Relaxed surfaces of NiTi11O24 (Pmma)

Miller indices refer to the conventional cell with roughly a = 6.5 Å, b = 8.8 Å, c = 12.9 Å. A slab's termination, or an adsorbate's site, needn't be the most stable one. Unless it was free, the lattice is the bulk crystal's, which may come from another functional.

A (001) slab with H added as an adsorbate (HNi2O48Ti22, net moment 1 μB), relaxed in r2SCAN with the first 21 atoms held:
73
Lattice="6.473 0 0 0 8.8393 0 0 0 27.0737" pbc="T T F"
O 4.849 0.001 6.055
O 4.851 2.922 6.079
O 4.849 5.919 6.079
Ti 4.861 1.444 7.141
Ti 4.848 4.42 7.123
Ti 4.837 7.397 7.141
O 0.393 4.412 7.235
O 2.834 4.428 7.235
O 0.415 1.43 7.279
O 2.819 1.422 7.283
O 0.408 7.419 7.282
O 2.812 7.411 7.28
Ni 1.614 0.001 7.508
Ti 1.633 2.931 7.602
Ti 1.59 5.91 7.602
O 4.851 0.001 8.611
O 4.847 2.956 8.612
O 4.853 5.885 8.612
O 1.612 0.001 9.302
O 1.618 2.972 9.378
O 1.608 5.87 9.377
Ti 4.852 0.003 10.419
Ti 4.854 2.949 10.423
Ti 4.85 5.897 10.423
O 3.576 1.473 10.615
O 6.124 1.477 10.607
O 3.571 4.42 10.641
O 6.128 4.422 10.635
O 3.574 7.366 10.612
O 6.123 7.37 10.611
Ti 1.617 1.454 10.73
Ti 1.613 7.364 10.74
Ti 1.616 4.409 10.836
O 1.606 2.92 11.932
O 1.609 5.913 11.933
O 1.609 8.838 11.884
O 4.86 0.001 12.62
O 4.862 2.932 12.631
O 4.862 5.909 12.63
Ti 4.861 4.424 13.678
Ti 4.852 1.415 13.83
Ti 4.855 7.433 13.836
O 2.881 1.48 13.937
O 0.346 4.419 13.948
O 2.889 4.421 13.915
O 2.879 7.363 13.933
O 0.355 1.476 13.97
O 0.354 7.36 13.971
Ti 1.625 2.947 14.125
Ti 1.629 5.892 14.127
Ti 1.617 0 14.156
O 4.84 0 15.149
O 4.833 2.961 15.205
O 4.828 5.878 15.204
O 1.672 0.001 15.977
O 1.646 2.981 15.975
O 1.647 5.862 15.975
Ti 4.94 2.82 16.947
Ti 4.932 6.019 16.946
Ni 4.874 0 17.131
O 6.107 1.428 17.278
O 6.106 7.405 17.277
Ti 1.685 1.448 17.447
O 3.673 1.459 17.362
Ti 1.458 4.412 17.409
O 6.015 4.424 17.366
Ti 1.684 7.377 17.444
O 3.672 7.384 17.365
O 3.622 4.415 17.601
O 1.588 2.941 18.5
O 1.595 5.892 18.498
O 1.636 8.836 18.526
H 3.618 4.417 18.57

A (001) slab with H added as an adsorbate (HNi2O48Ti22, net moment 1 μB), relaxed in r2SCAN with the first 21 atoms held:
73
Lattice="6.473 0 0 0 8.8393 0 0 0 27.0737" pbc="T T F"
O 4.849 0.001 6.055
O 4.851 2.922 6.079
O 4.849 5.919 6.079
Ti 4.861 1.444 7.141
Ti 4.848 4.42 7.123
Ti 4.837 7.397 7.141
O 0.393 4.412 7.235
O 2.834 4.428 7.235
O 0.415 1.43 7.279
O 2.819 1.422 7.283
O 0.408 7.419 7.282
O 2.812 7.411 7.28
Ni 1.614 0.001 7.508
Ti 1.633 2.931 7.602
Ti 1.59 5.91 7.602
O 4.851 0.001 8.611
O 4.847 2.956 8.612
O 4.853 5.885 8.612
O 1.612 0.001 9.302
O 1.618 2.972 9.378
O 1.608 5.87 9.377
Ti 4.852 0 10.422
Ti 4.852 2.945 10.426
Ti 4.848 5.896 10.424
O 3.578 1.474 10.618
O 6.123 1.478 10.609
O 3.571 4.42 10.644
O 6.128 4.423 10.639
O 3.577 7.365 10.614
O 6.122 7.368 10.612
Ti 1.616 1.468 10.726
Ti 1.611 7.374 10.731
Ti 1.612 4.424 10.84
O 1.609 0.002 11.878
O 1.606 2.922 11.93
O 1.611 5.921 11.93
O 4.866 0.001 12.631
O 4.862 2.933 12.635
O 4.862 5.918 12.632
Ti 4.861 4.422 13.674
Ti 4.866 1.404 13.842
Ti 4.861 7.422 13.844
O 2.882 1.479 13.922
O 2.89 4.421 13.923
O 2.881 7.372 13.932
O 0.357 1.472 13.956
O 0.349 4.42 13.955
O 0.356 7.37 13.972
Ti 1.634 0.004 14.132
Ti 1.631 2.949 14.118
Ti 1.625 5.899 14.146
O 4.824 0.017 15.17
O 4.836 2.956 15.208
O 4.842 5.891 15.192
O 1.665 0.017 15.971
O 1.651 2.92 15.965
O 1.675 5.889 15.974
Ti 4.948 3.025 16.947
Ti 4.887 5.949 16.947
Ni 4.884 8.785 17.15
O 6.025 1.436 17.33
O 6.124 4.428 17.291
O 6.106 7.377 17.289
Ti 1.445 1.455 17.382
Ti 1.703 4.415 17.445
O 3.681 4.406 17.365
Ti 1.665 7.388 17.446
O 3.683 7.375 17.375
O 3.651 1.43 17.55
O 1.612 0.017 18.509
H 3.614 1.395 18.518
O 1.628 2.914 18.487
O 1.645 5.9 18.502

A (001) slab with H added as an adsorbate (HNi2O48Ti22, net moment 1 μB), relaxed in r2SCAN with the first 21 atoms held:
73
Lattice="6.473 0 0 0 8.8393 0 0 0 27.0737" pbc="T T F"
O 4.849 0.001 6.055
O 4.851 2.922 6.079
O 4.849 5.919 6.079
Ti 4.861 1.444 7.141
Ti 4.848 4.42 7.123
Ti 4.837 7.397 7.141
O 0.393 4.412 7.235
O 2.834 4.428 7.235
O 0.415 1.43 7.279
O 2.819 1.422 7.283
O 0.408 7.419 7.282
O 2.812 7.411 7.28
Ni 1.614 0.001 7.508
Ti 1.633 2.931 7.602
Ti 1.59 5.91 7.602
O 4.851 0.001 8.611
O 4.847 2.956 8.612
O 4.853 5.885 8.612
O 1.612 0.001 9.302
O 1.618 2.972 9.378
O 1.608 5.87 9.377
Ti 4.847 0.002 10.428
Ti 4.852 2.948 10.428
Ti 4.848 5.896 10.427
O 3.573 1.472 10.61
O 6.128 1.476 10.607
O 3.569 4.42 10.631
O 6.131 4.422 10.632
O 3.571 7.366 10.604
O 6.127 7.37 10.609
Ti 1.613 1.47 10.732
Ti 1.609 7.374 10.722
Ti 1.614 4.415 10.832
O 1.612 2.923 11.929
O 1.615 5.918 11.933
O 1.613 8.838 11.891
O 4.848 2.936 12.616
O 4.849 5.906 12.618
O 4.847 8.837 12.614
Ti 4.846 4.431 13.683
Ti 4.851 1.422 13.827
O 0.355 1.467 13.934
O 2.869 1.474 13.938
O 0.349 4.422 13.93
O 2.875 4.424 13.93
O 0.356 7.365 13.931
O 2.867 7.367 13.93
Ti 4.854 7.432 13.855
Ti 1.617 0.006 14.075
Ti 1.609 2.951 14.14
Ti 1.613 5.897 14.076
O 4.849 -0.001 15.14
O 4.848 2.949 15.168
O 4.847 5.89 15.175
O 1.608 2.947 15.98
O 1.617 5.893 15.966
O 1.613 8.83 15.964
Ti 4.843 2.912 16.937
Ti 4.848 5.929 16.953
Ni 4.849 8.837 17.134
Ti 1.596 1.367 17.311
O 3.628 1.461 17.302
O 6.072 1.457 17.303
O 3.618 4.416 17.321
O 6.084 4.427 17.316
Ti 1.605 4.522 17.328
O 3.629 7.384 17.33
O 6.07 7.38 17.325
Ti 1.616 7.387 17.444
O 1.616 0.028 18.51
O 1.618 5.885 18.504
O 1.604 2.934 18.552
H 1.836 2.918 19.482

A (001) slab with H added as an adsorbate (HNi2O48Ti22, net moment 1 μB), relaxed in r2SCAN with the first 21 atoms held:
73
Lattice="6.473 0 0 0 8.8393 0 0 0 27.0737" pbc="T T F"
O 4.849 0.001 6.055
O 4.851 2.922 6.079
O 4.849 5.919 6.079
Ti 4.861 1.444 7.141
Ti 4.848 4.42 7.123
Ti 4.837 7.397 7.141
O 0.393 4.412 7.235
O 2.834 4.428 7.235
O 0.415 1.43 7.279
O 2.819 1.422 7.283
O 0.408 7.419 7.282
O 2.812 7.411 7.28
Ni 1.614 0.001 7.508
Ti 1.633 2.931 7.602
Ti 1.59 5.91 7.602
O 4.851 0.001 8.611
O 4.847 2.956 8.612
O 4.853 5.885 8.612
O 1.612 0.001 9.302
O 1.618 2.972 9.378
O 1.608 5.87 9.377
Ti 4.841 0.002 10.423
Ti 4.844 2.951 10.417
Ti 4.846 5.891 10.417
O 3.577 1.475 10.612
O 6.119 1.476 10.627
O 3.572 4.419 10.631
O 6.125 4.422 10.642
O 3.577 7.363 10.61
O 6.118 7.369 10.632
Ti 1.608 1.472 10.742
Ti 1.607 7.372 10.741
Ti 1.609 4.421 10.85
O 1.629 0.001 11.886
O 1.621 2.922 11.935
O 1.624 5.92 11.934
O 4.815 2.954 12.639
O 4.818 5.885 12.636
O 4.801 0.002 12.655
Ti 4.827 1.502 13.765
Ti 4.778 4.421 13.812
Ti 4.828 7.34 13.759
O 0.322 1.463 13.908
O 0.313 4.423 13.937
O 0.322 7.374 13.911
O 2.882 1.46 14.019
O 2.85 4.42 13.979
O 2.883 7.389 14.012
Ti 1.638 0.003 14.152
Ti 1.545 2.948 14.191
Ti 1.55 5.898 14.19
O 4.842 2.942 15.191
O 4.817 5.9 15.188
O 5.007 8.837 15.284
H 5.969 8.826 15.468
O 1.406 0.001 15.965
O 1.489 2.939 15.984
O 1.508 5.907 15.983
Ti 4.778 2.919 17
Ti 4.717 5.933 16.995
Ni 4.703 0.005 17.294
O 3.511 1.475 17.329
O 3.515 4.419 17.322
O 3.5 7.38 17.338
O 5.937 1.466 17.44
O 5.963 4.431 17.357
O 5.924 7.375 17.431
Ti 1.51 1.465 17.501
Ti 1.507 4.423 17.498
Ti 1.476 7.382 17.5
O 1.503 2.945 18.547
O 1.506 5.902 18.546
O 1.533 0.003 18.56

A (001) slab with H added as an adsorbate (HNi2O48Ti22, net moment 1 μB), relaxed in r2SCAN with the first 21 atoms held:
73
Lattice="6.473 0 0 0 8.8393 0 0 0 27.0737" pbc="T T F"
O 4.849 0.001 6.055
O 4.851 2.922 6.079
O 4.849 5.919 6.079
Ti 4.861 1.444 7.141
Ti 4.848 4.42 7.123
Ti 4.837 7.397 7.141
O 0.393 4.412 7.235
O 2.834 4.428 7.235
O 0.415 1.43 7.279
O 2.819 1.422 7.283
O 0.408 7.419 7.282
O 2.812 7.411 7.28
Ni 1.614 0.001 7.508
Ti 1.633 2.931 7.602
Ti 1.59 5.91 7.602
O 4.851 0.001 8.611
O 4.847 2.956 8.612
O 4.853 5.885 8.612
O 1.612 0.001 9.302
O 1.618 2.972 9.378
O 1.608 5.87 9.377
Ti 4.843 0.005 10.428
Ti 4.848 2.951 10.429
Ti 4.842 5.898 10.429
O 3.573 1.473 10.607
O 6.128 1.477 10.607
O 3.568 4.421 10.629
O 6.131 4.423 10.633
O 3.571 7.367 10.603
O 6.127 7.37 10.61
Ti 1.609 1.474 10.732
Ti 1.603 7.379 10.718
Ti 1.607 4.419 10.833
O 1.614 0 11.89
O 1.613 2.925 11.927
O 1.616 5.92 11.932
O 4.845 0 12.614
O 4.844 2.937 12.614
O 4.845 5.908 12.615
Ti 4.846 4.423 13.679
Ti 4.847 1.417 13.837
Ti 4.845 7.427 13.846
O 0.354 1.473 13.93
O 2.868 1.474 13.939
O 0.347 4.421 13.922
O 2.874 4.427 13.927
O 0.353 7.365 13.925
O 2.865 7.369 13.935
Ti 1.608 0.003 14.076
Ti 1.611 2.948 14.138
Ti 1.607 5.895 14.07
O 4.851 0 15.139
O 4.852 2.954 15.166
O 4.85 5.893 15.175
O 1.612 2.951 15.974
O 1.599 5.894 15.963
O 1.596 8.837 15.96
Ti 4.835 2.915 16.937
Ti 4.846 5.93 16.95
Ni 4.841 0 17.133
Ti 1.602 1.369 17.314
O 3.617 1.461 17.286
O 6.062 1.465 17.322
O 3.604 4.416 17.309
O 6.072 4.422 17.332
Ti 1.607 4.521 17.324
O 3.619 7.383 17.319
O 6.059 7.383 17.328
Ti 1.608 7.384 17.439
O 1.607 0.028 18.505
O 1.602 5.889 18.499
O 1.616 2.937 18.558
H 1.212 2.925 19.428

A (001) slab with H added as an adsorbate (HNi2O48Ti22, net moment 1 μB), relaxed in r2SCAN with the first 21 atoms held:
73
Lattice="6.473 0 0 0 8.8393 0 0 0 27.0737" pbc="T T F"
O 4.849 0.001 6.055
O 4.851 2.922 6.079
O 4.849 5.919 6.079
Ti 4.861 1.444 7.141
Ti 4.848 4.42 7.123
Ti 4.837 7.397 7.141
O 0.393 4.412 7.235
O 2.834 4.428 7.235
O 0.415 1.43 7.279
O 2.819 1.422 7.283
O 0.408 7.419 7.282
O 2.812 7.411 7.28
Ni 1.614 0.001 7.508
Ti 1.633 2.931 7.602
Ti 1.59 5.91 7.602
O 4.851 0.001 8.611
O 4.847 2.956 8.612
O 4.853 5.885 8.612
O 1.612 0.001 9.302
O 1.618 2.972 9.378
O 1.608 5.87 9.377
Ti 4.854 2.943 10.429
Ti 4.851 5.892 10.429
Ti 4.853 8.837 10.429
O 3.576 1.474 10.613
O 6.125 1.478 10.608
O 3.568 4.419 10.634
O 6.132 4.421 10.633
O 3.574 7.363 10.609
O 6.124 7.367 10.611
Ti 1.618 1.463 10.722
Ti 1.615 7.377 10.722
Ti 1.616 4.42 10.826
O 1.612 0.001 11.87
O 1.61 2.924 11.931
O 1.615 5.917 11.931
O 4.853 0.001 12.617
O 4.852 2.939 12.624
O 4.854 5.902 12.624
Ti 4.851 4.421 13.691
Ti 4.844 1.416 13.84
Ti 4.854 7.426 13.843
O 0.357 1.476 13.935
O 2.872 1.478 13.929
O 0.352 4.42 13.932
O 2.878 4.421 13.922
O 0.357 7.36 13.936
O 2.872 7.367 13.929
Ti 1.612 0 14.139
Ti 1.609 2.944 14.077
Ti 1.622 5.896 14.076
O 4.849 0.001 15.142
O 4.847 2.948 15.187
O 4.843 5.893 15.187
O 1.616 0 15.966
O 1.626 2.942 15.961
O 1.629 5.899 15.961
Ti 4.845 2.916 16.958
Ti 4.842 5.925 16.959
Ni 4.86 0.001 17.126
O 6.089 1.449 17.314
Ti 1.595 1.548 17.323
O 3.637 1.45 17.346
O 3.63 4.417 17.33
O 6.086 4.424 17.328
Ti 1.598 7.297 17.321
O 3.636 7.393 17.35
O 6.089 7.389 17.31
Ti 1.61 4.423 17.439
O 1.627 2.92 18.49
O 1.627 5.923 18.491
O 1.612 0.001 18.594
H 2.296 0 19.271
